Relaxed structures: I4/mmm SrGa4(101) on Ama2 Sr2SnS4(100)

6 cells of SrGa4(101) on 4 of Sr2SnS4(100), with [010] along [01-1]; the film is strained by +3.3% and −4.4% in the plane and +1.2% along its normal. The learned potential PET-MAD placed the film on the substrate, for up to three pairs of terminations. DFT then relaxed up to 6 Å on each side of the interface, with the rest of the substrate held and the rest of the film rigid, and the same atoms of each slab alone.

The interface (72 Ga, 64 S, 16 Sn and 50 Sr atoms), relaxed in r2SCAN+rVV10:
202
Lattice="-4.2529 11.8945 0 -12.6319 0 0 0 0 46.08" pbc="T T F"
Sr -8.373 5.789 6.939
Sr -16.815 11.736 6.939
S -2.794 0.506 7.115
S -11.237 6.453 7.115
S -9.659 0.226 7.229
S -5.47 6.173 7.229
S -6.215 1.408 8.773
S -14.658 7.355 8.773
Sn -8.6 1.574 8.912
Sn -4.41 7.521 8.912
Sn -2.212 1.814 9.033
S -8.995 3.966 9.042
S -2.569 4.146 9.006
Sn -10.654 7.761 9.033
S -4.806 9.914 9.042
S -11.011 10.093 9.006
S -12.417 1.629 9.057
S -8.227 7.576 9.057
Sr -12.115 4.479 9.184
Sr -7.926 10.427 9.184
Sr -5.493 4.103 9.44
Sr -13.935 10.05 9.44
S -9.282 0.646 11.046
S -2.998 0.716 11.04
S -5.092 6.593 11.046
S -11.44 6.664 11.04
Sr -12.62 0.019 11.511
Sr -6.324 0.072 11.475
Sr -14.767 6.019 11.475
Sr -8.43 5.966 11.511
S -13.138 3.337 12.072
S -6.822 3.337 12.072
S -15.264 9.284 12.072
S -8.948 9.284 12.072
S -11.269 0.684 14.022
S -4.953 0.684 14.022
Sr -8.767 2.074 14.022
Sr -2.451 2.074 14.022
Sn -12.309 4.462 14.022
Sn -5.993 4.462 14.022
S -9.958 4.895 14.022
S -3.642 4.895 14.022
S -13.395 6.631 14.022
S -7.079 6.631 14.022
Sr -10.893 8.021 14.022
Sr -4.577 8.021 14.022
Sn -14.435 10.409 14.022
Sn -8.119 10.409 14.022
S -12.085 10.842 14.022
S -5.769 10.842 14.022
S -13.138 3.337 15.972
S -6.822 3.337 15.972
S -15.264 9.284 15.972
S -8.948 9.284 15.972
Sr -8.445 5.944 16.52
Sr -2.129 5.944 16.52
Sr -10.572 11.891 16.52
Sr -4.255 11.891 16.52
S -9.32 0.647 17.069
S -3.004 0.647 17.069
S -11.446 6.594 17.069
S -5.13 6.594 17.069
S -12.447 1.514 19.019
S -6.131 1.514 19.019
Sn -8.54 1.806 19.019
Sn -2.224 1.806 19.019
S -8.923 4.166 19.019
S -2.607 4.166 19.019
Sr -11.98 4.338 19.019
Sr -5.664 4.338 19.019
S -14.573 7.461 19.019
S -8.257 7.461 19.019
Sn -10.666 7.754 19.019
Sn -4.35 7.754 19.019
S -11.049 10.113 19.019
S -4.733 10.113 19.019
Sr -14.107 10.285 19.019
Sr -7.791 10.285 19.019
S -9.389 0.633 20.924
S -5.126 6.547 20.958
S -11.419 6.616 20.967
S -2.941 0.643 21.051
Sr -12.553 0.007 21.379
Sr -8.258 5.986 21.513
Sr -6.274 0.419 21.68
Sr -14.535 6.134 21.726
S -15.508 9.252 22.022
S -6.827 3.31 22.066
S -8.186 8.883 22.214
S -12.575 3.62 22.278
Sr -9.629 2.605 23.262
Sr -5.56 8.554 23.329
Sr -10.761 8.24 23.587
S -3.364 4.606 23.727
S -12.216 10.907 23.728
S -11.59 0.553 23.982
Sr -1.98 2.006 24.006
Sn -14.569 10.348 23.957
S -9.654 5.554 24.063
Sn -8.585 10.824 24.067
Sn -5.652 3.867 24.274
S -13.268 7.058 24.388
Sn -12.1 4.806 24.493
S -6.316 10.936 25.014
S -4.752 1.61 25.132
S -5.895 6.976 25.642
Sr -3.094 6.455 26.014
Sr -7.153 0.406 26.188
S -9.284 2.38 26.164
S -15.211 9.571 26.174
S -9.687 9.651 26.173
Sr -7.857 4.934 26.353
S -1.015 2.576 26.725
Sr -11.482 0.599 26.918
Sr -6.837 9.014 27.413
Sr -3.546 1.257 27.77
Sr -11.765 4.652 27.846
Sr -12.861 8.843 27.799
Ga -9.841 10.09 28.852
Ga -6.892 2.262 28.969
Ga -14.576 6.15 28.978
Ga -16.131 9.982 29.046
Ga -0.779 2.134 29.102
Ga -8.443 6.131 29.165
Ga -3.957 7.586 29.423
Ga -11.72 11.708 29.414
Ga -8.909 3.662 29.486
Ga -10.324 7.674 29.502
Ga -5.409 11.553 29.456
Ga -2.581 3.834 29.642
Ga -6.237 6.821 30.181
Ga -7.748 10.795 30.198
Ga -14.013 10.88 30.171
Ga -11.18 2.739 30.277
Ga -4.872 3.04 30.316
Ga -12.557 6.867 30.415
Ga -5.471 0.498 31.015
Ga -14.64 8.393 31.041
Ga -11.799 0.337 31.089
Ga -13.164 4.426 31.107
Ga -6.943 4.447 31.076
Ga -8.291 8.348 31.056
Sr -8.61 1.563 32.035
Sr -2.309 1.562 32.033
Sr -11.456 9.539 32.049
Sr -5.171 9.485 32.048
Sr -10.061 5.521 32.096
Sr -3.712 5.583 32.088
Ga -6.78 6.699 32.95
Ga -11.666 2.72 32.972
Ga -5.356 2.736 32.997
Ga -13.093 6.703 33.046
Ga -14.511 10.659 32.964
Ga -8.211 10.662 32.967
Ga -12.295 0.278 33.623
Ga -5.979 0.278 33.623
Ga -13.712 4.242 33.623
Ga -7.397 4.242 33.623
Ga -15.13 8.207 33.623
Ga -8.814 8.207 33.623
Ga -9.648 3.453 34.552
Ga -3.332 3.453 34.552
Ga -11.065 7.418 34.552
Ga -4.749 7.418 34.552
Ga -12.483 11.383 34.552
Ga -6.167 11.383 34.552
Ga -10.226 1.012 35.235
Ga -3.91 1.012 35.235
Ga -11.644 4.977 35.235
Ga -5.328 4.977 35.235
Ga -13.062 8.942 35.235
Ga -6.746 8.942 35.235
Sr -13.268 2.169 36.132
Sr -6.952 2.169 36.132
Sr -14.685 6.134 36.132
Sr -8.369 6.134 36.132
Sr -16.103 10.099 36.132
Sr -9.787 10.099 36.132
Ga -10.136 3.28 37.139
Ga -3.82 3.28 37.139
Ga -11.553 7.245 37.139
Ga -5.237 7.245 37.139
Ga -12.971 11.21 37.139
Ga -6.655 11.21 37.139
Ga -10.751 0.829 37.989
Ga -4.435 0.829 37.989
Ga -12.169 4.794 37.989
Ga -5.853 4.794 37.989
Ga -13.586 8.758 37.989
Ga -7.27 8.758 37.989
Ga -6.717 0.016 38.714
Ga -0.401 0.016 38.714
Ga -8.135 3.981 38.714
Ga -1.819 3.981 38.714
Ga -9.552 7.945 38.714
Ga -3.236 7.945 38.714
Ga -8.636 1.567 39.096
Ga -2.32 1.567 39.096
Ga -10.053 5.532 39.096
Ga -3.737 5.532 39.096
Ga -11.471 9.497 39.096
Ga -5.155 9.497 39.096

The strained slab of I4/mmm SrGa4(101) alone (72 Ga and 18 Sr atoms), relaxed in r2SCAN+rVV10:
90
Lattice="-4.2529 11.8945 0 -12.6319 0 0 0 0 24" pbc="T T F"
Sr -10.303 1.023 6.49
Sr -3.987 1.023 6.49
Sr -11.722 4.987 6.49
Sr -5.405 4.988 6.49
Sr -13.139 8.953 6.49
Sr -6.823 8.952 6.49
Ga -13.319 2.188 7.162
Ga -7.003 2.189 7.162
Ga -14.737 6.154 7.161
Ga -8.421 6.154 7.161
Ga -16.154 10.118 7.161
Ga -9.838 10.118 7.161
Ga -8.938 3.732 7.782
Ga -2.622 3.732 7.782
Ga -10.356 7.697 7.782
Ga -4.04 7.697 7.782
Ga -11.773 11.662 7.782
Ga -5.458 11.661 7.783
Ga -11.219 2.932 8.851
Ga -4.903 2.932 8.851
Ga -12.637 6.897 8.851
Ga -6.321 6.897 8.851
Ga -14.054 10.862 8.851
Ga -7.739 10.861 8.851
Ga -11.865 0.464 9.388
Ga -5.548 0.464 9.388
Ga -13.282 4.429 9.389
Ga -6.966 4.429 9.388
Ga -14.7 8.394 9.388
Ga -8.384 8.394 9.388
Sr -8.559 1.637 10.427
Sr -2.243 1.637 10.427
Sr -9.977 5.602 10.426
Sr -3.661 5.602 10.426
Sr -11.394 9.567 10.426
Sr -5.079 9.567 10.426
Ga -11.588 2.797 11.463
Ga -5.272 2.797 11.464
Ga -13.005 6.762 11.463
Ga -6.69 6.761 11.464
Ga -14.423 10.726 11.463
Ga -8.107 10.726 11.464
Ga -12.187 0.347 12.003
Ga -5.871 0.347 12.003
Ga -13.605 4.312 12.003
Ga -7.289 4.312 12.003
Ga -15.022 8.276 12.003
Ga -8.706 8.276 12.003
Ga -9.54 3.522 12.931
Ga -3.224 3.522 12.931
Ga -10.957 7.487 12.931
Ga -4.641 7.487 12.931
Ga -12.375 11.452 12.931
Ga -6.059 11.452 12.931
Ga -10.118 1.081 13.615
Ga -3.803 1.081 13.615
Ga -11.536 5.046 13.615
Ga -5.22 5.046 13.615
Ga -12.954 9.011 13.615
Ga -6.638 9.011 13.615
Sr -13.16 2.238 14.512
Sr -6.844 2.238 14.512
Sr -14.577 6.203 14.512
Sr -8.261 6.203 14.512
Sr -15.995 10.168 14.512
Sr -9.679 10.168 14.512
Ga -10.028 3.349 15.519
Ga -3.712 3.349 15.519
Ga -11.446 7.314 15.519
Ga -5.13 7.314 15.519
Ga -12.863 11.279 15.519
Ga -6.547 11.279 15.519
Ga -10.643 0.898 16.368
Ga -4.327 0.898 16.368
Ga -12.061 4.863 16.368
Ga -5.745 4.863 16.368
Ga -13.479 8.828 16.368
Ga -7.162 8.828 16.368
Ga -6.609 0.085 17.093
Ga -0.293 0.085 17.093
Ga -8.027 4.05 17.093
Ga -1.711 4.05 17.093
Ga -9.444 8.014 17.093
Ga -3.128 8.014 17.093
Ga -8.528 1.636 17.476
Ga -2.212 1.636 17.476
Ga -9.945 5.601 17.476
Ga -3.629 5.601 17.476
Ga -11.363 9.566 17.476
Ga -5.047 9.566 17.476

The interface (72 Ga, 64 S, 16 Sn and 50 Sr atoms), relaxed in r2SCAN+rVV10:
202
Lattice="-4.2529 11.8945 0 -12.6319 0 0 0 0 44.8" pbc="T T F"
Sr -8.373 5.789 6.555
Sr -16.815 11.736 6.555
S -2.794 0.506 6.732
S -11.237 6.453 6.732
S -9.659 0.226 6.846
S -5.47 6.173 6.846
S -6.215 1.408 8.389
S -14.658 7.355 8.389
Sn -8.6 1.574 8.528
Sn -4.41 7.521 8.528
Sn -2.212 1.814 8.649
S -2.569 4.146 8.622
Sn -10.654 7.761 8.649
S -11.011 10.093 8.622
S -12.417 1.629 8.673
S -8.995 3.966 8.658
S -8.227 7.576 8.673
S -4.806 9.914 8.658
Sr -12.115 4.479 8.801
Sr -7.926 10.427 8.801
Sr -5.493 4.103 9.056
Sr -13.935 10.05 9.056
S -9.282 0.646 10.663
S -2.998 0.716 10.656
S -5.092 6.593 10.663
S -11.44 6.664 10.656
Sr -12.62 0.019 11.127
Sr -6.324 0.072 11.092
Sr -14.767 6.019 11.092
Sr -8.43 5.966 11.127
S -13.138 3.337 11.688
S -6.822 3.337 11.688
S -15.264 9.284 11.688
S -8.948 9.284 11.688
S -11.269 0.684 13.638
S -4.953 0.684 13.638
Sr -8.767 2.074 13.638
Sr -2.451 2.074 13.638
Sn -12.309 4.462 13.638
Sn -5.993 4.462 13.638
S -9.958 4.895 13.638
S -3.642 4.895 13.638
S -13.395 6.631 13.638
S -7.079 6.631 13.638
Sr -10.893 8.021 13.638
Sr -4.577 8.021 13.638
Sn -14.435 10.409 13.638
Sn -8.119 10.409 13.638
S -12.085 10.842 13.638
S -5.769 10.842 13.638
S -13.138 3.337 15.588
S -6.822 3.337 15.588
S -15.264 9.284 15.588
S -8.948 9.284 15.588
Sr -8.445 5.944 16.137
Sr -2.129 5.944 16.137
Sr -10.572 11.891 16.137
Sr -4.255 11.891 16.137
S -9.32 0.647 16.685
S -3.004 0.647 16.685
S -11.446 6.594 16.685
S -5.13 6.594 16.685
S -12.447 1.514 18.635
S -6.131 1.514 18.635
Sn -8.54 1.806 18.635
Sn -2.224 1.806 18.635
S -8.923 4.166 18.635
S -2.607 4.166 18.635
Sr -11.98 4.338 18.635
Sr -5.664 4.338 18.635
S -14.573 7.461 18.635
S -8.257 7.461 18.635
Sn -10.666 7.754 18.635
Sn -4.35 7.754 18.635
S -11.049 10.113 18.635
S -4.733 10.113 18.635
Sr -14.107 10.285 18.635
Sr -7.791 10.285 18.635
S -9.318 0.66 20.608
S -3.016 0.658 20.599
S -11.437 6.546 20.563
S -5.147 6.581 20.572
Sr -8.386 5.857 21.089
Sr -2.142 5.94 21.141
Sr -6.255 0.034 21.169
Sr -12.57 0.122 21.238
S -8.883 9.319 21.518
S -6.774 3.267 21.636
S -15.337 9.352 21.602
S -13.251 3.266 21.679
Sr -10.771 7.763 23.291
Sr -4.765 8.084 23.327
Sr -8.78 2.066 23.54
Sn -12.327 4.451 23.544
Sn -8.032 10.361 23.503
S -12.119 10.583 23.48
Sn -6.066 4.504 23.582
S -9.988 4.798 23.574
S -3.702 4.911 23.577
S -13.369 6.635 23.632
S -7.161 6.602 23.617
Sn -14.492 10.312 23.641
Sr -2.548 2.028 23.679
S -5.746 10.928 23.684
S -5.029 0.502 23.906
S -11.211 0.594 23.978
S -8.781 8.811 25.25
S -6.853 3.33 25.521
S -15.382 8.967 25.471
S -13.307 3.509 25.556
Sr -2.413 5.971 26.018
Sr -10.747 10.715 26.029
Ga -10.992 0.946 27.013
Ga -5.899 4.756 27.216
Ga -7.343 8.905 27.172
Ga -13.703 9.031 27.216
Ga -12.102 4.778 27.257
Ga -4.576 1.031 27.398
Ga -5.43 7.279 27.426
Ga -11.819 7.322 27.465
Ga -10.203 3.231 27.683
Ga -3.846 3.351 27.715
Ga -6.948 11.334 27.683
Ga -13.299 11.471 27.781
Ga -0.407 0.222 28.33
Ga -9.6 8.131 28.55
Ga -3.283 8.131 28.625
Ga -6.769 0.373 28.69
Ga -8.106 4.134 28.687
Ga -1.713 4.121 28.783
Ga -7.481 6.633 29.024
Ga -12.295 2.598 29.208
Ga -5.965 2.743 29.241
Ga -13.782 6.661 29.16
Ga -15.277 10.611 29.187
Ga -8.967 10.617 29.229
Sr -10.712 5.484 30.22
Sr -4.387 5.51 30.247
Sr -12.143 9.449 30.243
Sr -5.822 9.442 30.206
Sr -2.927 1.514 30.331
Sr -9.314 1.533 30.357
Ga -12.546 0.363 31.173
Ga -15.399 8.293 31.236
Ga -9.102 8.291 31.196
Ga -6.216 0.381 31.293
Ga -13.956 4.35 31.324
Ga -7.654 4.341 31.271
Ga -7.085 6.788 31.749
Ga -11.969 2.811 31.817
Ga -5.634 2.833 31.82
Ga -13.386 6.792 31.809
Ga -14.815 10.724 31.807
Ga -8.482 10.711 31.822
Ga -9.741 3.597 32.802
Ga -3.425 3.597 32.802
Ga -11.158 7.562 32.802
Ga -4.842 7.562 32.802
Ga -12.576 11.527 32.802
Ga -6.26 11.527 32.802
Ga -7.724 2.084 33.309
Ga -1.408 2.084 33.309
Ga -9.142 6.049 33.309
Ga -2.826 6.049 33.309
Ga -10.559 10.014 33.309
Ga -4.243 10.014 33.309
Sr -10.994 0.933 34.379
Sr -4.678 0.933 34.379
Sr -12.412 4.898 34.379
Sr -6.096 4.898 34.379
Sr -13.829 8.863 34.379
Sr -7.513 8.863 34.379
Ga -9.438 3.713 35.425
Ga -3.122 3.713 35.425
Ga -10.856 7.678 35.425
Ga -4.54 7.678 35.425
Ga -12.273 11.643 35.425
Ga -5.957 11.643 35.425
Ga -7.37 2.213 35.89
Ga -1.053 2.213 35.89
Ga -8.787 6.178 35.89
Ga -2.471 6.178 35.89
Ga -10.205 10.143 35.89
Ga -3.889 10.143 35.89
Ga -11.399 3.026 37.027
Ga -5.083 3.026 37.027
Ga -12.817 6.991 37.027
Ga -6.501 6.991 37.027
Ga -14.235 10.956 37.027
Ga -7.919 10.956 37.027
Ga -9.446 1.488 37.679
Ga -3.13 1.488 37.679
Ga -10.864 5.453 37.679
Ga -4.548 5.453 37.679
Ga -12.281 9.418 37.679
Ga -5.965 9.418 37.679
Sr -12.725 0.325 38.261
Sr -6.409 0.325 38.261
Sr -14.143 4.29 38.261
Sr -7.827 4.29 38.261
Sr -15.561 8.255 38.261
Sr -9.245 8.255 38.261

The strained slab of I4/mmm SrGa4(101) alone (72 Ga and 18 Sr atoms), relaxed in r2SCAN+rVV10:
90
Lattice="-4.2529 11.8945 0 -12.6319 0 0 0 0 24" pbc="T T F"
Ga -11.007 0.912 6.542
Ga -4.691 0.912 6.542
Ga -12.425 4.877 6.542
Ga -6.109 4.877 6.542
Ga -13.842 8.842 6.542
Ga -7.526 8.842 6.543
Ga -10.513 3.326 6.898
Ga -4.197 3.326 6.898
Ga -11.931 7.291 6.898
Ga -5.615 7.291 6.898
Ga -13.348 11.256 6.898
Ga -7.033 11.256 6.899
Ga -6.829 0.161 7.635
Ga -0.513 0.162 7.635
Ga -8.246 4.126 7.636
Ga -1.93 4.126 7.635
Ga -9.664 8.091 7.636
Ga -3.348 8.091 7.636
Ga -12.515 2.622 8.455
Ga -6.199 2.622 8.455
Ga -13.933 6.586 8.455
Ga -7.617 6.587 8.455
Ga -15.351 10.552 8.454
Ga -9.035 10.551 8.455
Sr -9.341 1.504 9.486
Sr -3.025 1.504 9.486
Sr -10.759 5.469 9.486
Sr -4.443 5.469 9.486
Sr -12.177 9.434 9.486
Sr -5.86 9.434 9.486
Ga -12.587 0.353 10.392
Ga -6.271 0.353 10.392
Ga -14.004 4.318 10.392
Ga -7.688 4.318 10.392
Ga -15.422 8.283 10.392
Ga -9.106 8.283 10.392
Ga -12.017 2.791 11.055
Ga -5.7 2.791 11.055
Ga -13.434 6.755 11.055
Ga -7.118 6.756 11.055
Ga -14.852 10.72 11.055
Ga -8.536 10.72 11.055
Ga -9.769 3.586 12.013
Ga -3.453 3.586 12.013
Ga -11.187 7.551 12.013
Ga -4.871 7.551 12.013
Ga -12.605 11.516 12.013
Ga -6.289 11.516 12.013
Ga -7.753 2.073 12.52
Ga -1.437 2.073 12.52
Ga -9.171 6.038 12.52
Ga -2.854 6.038 12.52
Ga -10.588 10.003 12.52
Ga -4.272 10.003 12.52
Sr -11.023 0.922 13.59
Sr -4.707 0.922 13.59
Sr -12.44 4.887 13.59
Sr -6.124 4.887 13.59
Sr -13.858 8.852 13.59
Sr -7.542 8.852 13.59
Ga -9.467 3.703 14.636
Ga -3.151 3.703 14.636
Ga -10.884 7.667 14.636
Ga -4.569 7.667 14.636
Ga -12.302 11.632 14.636
Ga -5.986 11.632 14.636
Ga -7.398 2.202 15.101
Ga -1.082 2.202 15.101
Ga -8.816 6.167 15.101
Ga -2.5 6.167 15.101
Ga -10.233 10.132 15.101
Ga -3.917 10.132 15.101
Ga -11.428 3.015 16.238
Ga -5.112 3.015 16.238
Ga -12.846 6.98 16.238
Ga -6.53 6.98 16.238
Ga -14.263 10.945 16.238
Ga -7.947 10.945 16.238
Ga -9.475 1.478 16.89
Ga -3.159 1.478 16.89
Ga -10.892 5.442 16.89
Ga -4.576 5.442 16.89
Ga -12.31 9.407 16.89
Ga -5.994 9.407 16.89
Sr -6.438 0.314 17.473
Sr -0.122 0.314 17.473
Sr -7.856 4.279 17.473
Sr -1.54 4.279 17.473
Sr -9.273 8.244 17.473
Sr -2.957 8.244 17.473
